Relaxed surfaces of KAlP2 (C2221)

Miller indices refer to the conventional cell with roughly a = 14.8 Å, b = 5.2 Å, c = 5.2 Å. A slab's termination, or an adsorbate's site, needn't be the most stable one. Unless it was free, the lattice is the bulk crystal's, which may come from another functional.

A (100) slab (4 Al, 4 K and 8 P atoms), relaxed in r2SCAN with the first 6 atoms held:
16
Lattice="5.1823 0 0 0 5.2532 0 0 0 30.0292" pbc="T T F"
P 1.802 0.805 12.719
P 3.381 4.449 12.719
K 4.038 1.313 15.015
K 1.144 3.94 15.015
P 1.802 1.822 17.31
P 3.381 3.431 17.31
K 3.329 4.505 8.56
P 4.396 1.839 10.065
P 0.774 3.422 10.071
Al 0.01 0.009 11.394
Al 2.584 2.616 11.407
Al 5.172 2.635 18.635
Al 2.598 5.243 18.622
P 4.409 0.795 19.958
P 0.786 4.465 19.964
K 1.853 1.878 21.469

A (100) slab (4 Al, 4 K and 8 P atoms), relaxed in r2SCAN with the first 6 atoms held:
16
Lattice="5.1823 0 0 0 5.2532 0 0 0 27.7334" pbc="T T F"
K 4.038 1.313 12.719
K 1.144 3.94 12.719
P 1.802 1.822 15.015
P 3.381 3.431 15.015
Al 2.591 0 16.328
Al 0 2.627 16.344
P 4.437 1.87 7.978
P 0.746 3.383 7.978
Al 0 0 9.168
Al 2.591 2.627 9.183
P 1.803 0.805 10.516
P 3.379 4.448 10.516
P 4.386 0.806 17.68
P 0.796 4.448 17.68
K 1.411 1.414 19.815
K 3.771 3.839 19.815
